Relaxed structures: I-42m Cu2ZnGeS4(001) on Cmcm Ta3N5(110)

2 cells of Cu2ZnGeS4(001) on 1 of Ta3N5(110), with [010] along [1-10]; the film is strained by +4.0% and −2.4% in the plane and −0.9% along its normal. The learned potential PET-MAD placed the film on the substrate, for up to three pairs of terminations. DFT then relaxed up to 6 Å on each side of the interface, with the rest of the substrate held and the rest of the film rigid, and the same atoms of each slab alone.

The interface (20 Cu, 10 Ge, 70 N, 40 S, 42 Ta and 10 Zn atoms), relaxed in r2SCAN+rVV10:
192
Lattice="5.4743 0 0 0 10.272 0 0 0 64" pbc="T T F"
N 0.017 5.902 6.975
N 0.022 9.509 6.977
N 0.725 2.568 7.279
Ta 0.86 7.705 7.511
Ta 1.366 0.642 7.697
Ta 1.364 4.5 7.696
N 2.422 6.398 7.819
N 2.427 9.009 7.814
N 3.302 1.212 8.178
N 3.303 3.927 8.174
Ta 4.069 5.758 8.454
Ta 4.071 9.65 8.456
Ta 4.644 2.568 8.731
N 5.16 7.705 9.003
N 0.367 0.751 9.265
N 0.366 4.384 9.264
N 3.914 5.898 10.569
N 3.913 9.512 10.569
N 4.569 2.568 10.825
Ta 4.955 7.702 11.029
Ta 0.092 0.607 11.257
Ta 0.092 4.526 11.257
N 0.919 6.36 11.61
N 0.922 9.046 11.61
N 1.83 1.224 11.877
N 1.83 3.912 11.877
Ta 2.659 5.753 12.191
Ta 2.659 9.655 12.191
Ta 3.265 2.568 12.42
N 3.649 7.704 12.565
N 4.333 0.757 12.824
N 4.333 4.379 12.824
N 2.53 5.893 14.213
N 2.53 9.515 14.213
N 3.214 2.568 14.471
Ta 3.597 7.704 14.616
Ta 4.203 0.617 14.846
Ta 4.203 4.519 14.846
N 5.033 6.36 15.159
N 5.033 9.048 15.159
N 0.459 1.224 15.5
N 0.459 3.912 15.5
Ta 1.289 5.753 15.814
Ta 1.289 9.655 15.814
Ta 1.895 2.568 16.043
N 2.278 7.704 16.188
N 2.962 0.757 16.447
N 2.962 4.379 16.447
N 1.159 5.893 17.836
N 1.159 9.515 17.836
N 1.843 2.568 18.095
Ta 2.226 7.704 18.24
Ta 2.832 0.617 18.469
Ta 2.832 4.519 18.469
N 3.662 6.36 18.783
N 3.662 9.048 18.783
N 4.563 1.224 19.124
N 4.563 3.912 19.124
Ta 5.392 5.753 19.438
Ta 5.392 9.655 19.438
Ta 0.524 2.568 19.667
N 0.907 7.704 19.812
N 1.591 0.757 20.07
N 1.591 4.379 20.07
N 5.263 5.893 21.459
N 5.263 9.515 21.459
N 0.472 2.568 21.718
Ta 0.856 7.704 21.863
Ta 1.462 0.617 22.092
Ta 1.462 4.519 22.092
N 2.291 6.36 22.406
N 2.291 9.048 22.406
N 3.192 1.224 22.747
N 3.192 3.912 22.747
Ta 4.021 5.753 23.061
Ta 4.021 9.655 23.061
Ta 4.627 2.568 23.29
N 5.011 7.704 23.435
N 0.221 0.757 23.694
N 0.221 4.379 23.694
N 3.892 5.893 25.083
N 3.892 9.515 25.083
N 4.576 2.568 25.341
Ta 4.959 7.704 25.487
Ta 0.091 0.617 25.716
Ta 0.091 4.519 25.716
N 0.919 6.358 26.013
N 0.922 9.05 26.006
N 1.824 1.228 26.346
N 1.825 3.906 26.333
Ta 2.648 5.731 26.642
Ta 2.646 9.671 26.661
Ta 3.27 2.561 26.913
N 3.639 7.699 27.07
N 4.33 0.779 27.339
N 4.326 4.364 27.328
N 2.455 5.849 28.643
N 2.413 9.535 28.654
N 3.091 2.575 28.97
Ta 3.577 7.713 29.114
Ta 4.178 0.603 29.416
Ta 4.247 4.504 29.378
N 4.975 9.05 29.621
N 4.951 6.33 29.755
N 0.485 3.851 29.916
Ta 1.414 5.769 30.213
N 0.319 1.261 30.272
Ta 1.368 9.579 30.266
N 2.046 7.691 30.523
Ta 1.98 2.613 30.554
N 2.802 0.677 30.905
N 2.883 4.452 30.952
Cu 4.613 1.019 32.04
Cu 3.962 5.653 32.102
S 0.39 4.785 33.092
S 3.205 7.478 33.144
S 0.468 9.799 33.08
S 3.178 2.324 33.169
Zn 1.81 0.895 34.438
Zn 1.811 6.136 34.449
Ge 4.516 3.607 34.458
Ge 4.584 8.594 34.454
S 0.379 2.297 35.739
S 3.211 4.813 35.826
S 0.432 7.423 35.838
S 3.288 9.915 35.772
Cu 1.791 3.517 37.046
Cu 4.573 0.988 37.086
Cu 4.556 6.115 37.1
Cu 1.852 8.707 37.057
S 3.147 2.225 38.359
S 0.504 4.872 38.359
S 3.147 7.362 38.359
S 0.504 10.008 38.359
Ge 1.821 0.985 39.695
Zn 4.559 3.553 39.693
Ge 1.821 6.121 39.695
Zn 4.559 8.689 39.693
S 0.499 2.231 41.031
S 3.144 4.877 41.032
S 0.499 7.367 41.031
S 3.144 10.013 41.032
Cu 4.563 0.98 42.308
Cu 1.823 3.549 42.323
Cu 4.563 6.116 42.308
Cu 1.823 8.685 42.323
S 3.241 2.304 43.602
S 0.41 4.793 43.603
S 3.241 7.44 43.602
S 0.41 9.93 43.603
Zn 1.822 0.985 44.937
Ge 4.558 3.553 44.939
Zn 1.822 6.121 44.937
Ge 4.558 8.688 44.939
S 0.407 2.308 46.276
S 3.236 4.799 46.275
S 0.407 7.445 46.276
S 3.236 9.935 46.275
Cu 4.561 0.981 47.567
Cu 1.826 3.548 47.552
Cu 4.561 6.117 47.567
Cu 1.826 8.684 47.552
S 3.147 2.225 48.847
S 0.504 4.872 48.846
S 3.147 7.362 48.847
S 0.504 10.008 48.846
Ge 1.821 0.985 50.183
Zn 4.559 3.553 50.181
Ge 1.821 6.121 50.183
Zn 4.559 8.689 50.181
S 0.499 2.231 51.519
S 3.144 4.877 51.52
S 0.499 7.367 51.519
S 3.144 10.013 51.52
Cu 4.566 0.978 52.782
Cu 1.825 3.547 52.835
Cu 4.566 6.114 52.782
Cu 1.825 8.683 52.835
S 3.25 2.286 54.084
S 0.407 4.814 54.089
S 3.25 7.422 54.084
S 0.407 9.95 54.089
Ge 4.56 3.553 55.431
Ge 4.56 8.689 55.431
Zn 1.826 0.987 55.476
Zn 1.826 6.123 55.476
S 0.534 2.485 56.801
S 3.121 4.629 56.8
S 0.534 7.621 56.801
S 3.121 9.765 56.8
Cu 4.561 0.992 57.087
Cu 4.561 6.128 57.087

The strained slab of I-42m Cu2ZnGeS4(001) alone (20 Cu, 10 Ge, 40 S and 10 Zn atoms), relaxed in r2SCAN+rVV10:
80
Lattice="5.4743 0 0 0 10.272 0 0 0 38.4" pbc="T T F"
Cu 4.555 0.995 7.032
Cu 4.554 6.131 7.033
S 3.108 2.492 7.328
S 0.527 4.634 7.329
S 3.107 7.628 7.329
S 0.528 9.771 7.328
Zn 1.818 0.995 8.667
Ge 4.555 3.562 8.708
Zn 1.817 6.131 8.668
Ge 4.556 8.699 8.707
S 3.24 4.824 10.05
S 3.241 9.96 10.049
S 0.397 2.302 10.05
S 0.396 7.438 10.05
Cu 1.822 3.56 11.307
Cu 1.822 8.696 11.307
Cu 4.558 0.992 11.356
Cu 4.558 6.128 11.357
S 3.142 2.237 12.618
S 0.499 4.883 12.618
S 3.142 7.373 12.618
S 0.499 10.019 12.618
Ge 1.816 0.996 13.954
Zn 4.554 3.564 13.952
Ge 1.816 6.132 13.954
Zn 4.554 8.7 13.952
S 0.495 2.242 15.29
S 3.139 4.888 15.292
S 0.495 7.378 15.29
S 3.139 10.024 15.292
Cu 4.559 0.991 16.567
Cu 1.819 3.561 16.582
Cu 4.559 6.127 16.567
Cu 1.819 8.697 16.582
S 3.236 2.315 17.862
S 0.405 4.805 17.862
S 3.236 7.451 17.862
S 0.405 9.941 17.862
Zn 1.817 0.996 19.196
Ge 4.553 3.564 19.198
Zn 1.817 6.132 19.196
Ge 4.553 8.7 19.198
S 0.402 2.32 20.536
S 3.232 4.81 20.534
S 0.402 7.456 20.536
S 3.232 9.946 20.534
Cu 4.556 0.993 21.826
Cu 1.821 3.559 21.811
Cu 4.556 6.129 21.826
Cu 1.821 8.695 21.811
S 3.142 2.237 23.106
S 0.499 4.883 23.106
S 3.142 7.373 23.106
S 0.499 10.019 23.106
Ge 1.816 0.996 24.442
Zn 4.554 3.564 24.44
Ge 1.816 6.132 24.442
Zn 4.554 8.7 24.44
S 0.495 2.242 25.778
S 3.139 4.888 25.779
S 0.495 7.378 25.778
S 3.139 10.024 25.779
Cu 4.561 0.989 27.041
Cu 4.561 6.125 27.041
Cu 1.821 3.558 27.094
Cu 1.821 8.694 27.094
S 3.245 2.297 28.344
S 0.402 4.825 28.348
S 3.245 7.433 28.344
S 0.402 9.961 28.348
Zn 1.822 0.998 29.735
Ge 4.556 3.564 29.69
Zn 1.822 6.134 29.735
Ge 4.556 8.7 29.69
S 0.53 2.496 31.06
S 3.117 4.64 31.059
S 0.53 7.632 31.06
S 3.117 9.776 31.059
Cu 4.556 1.003 31.347
Cu 4.556 6.139 31.347
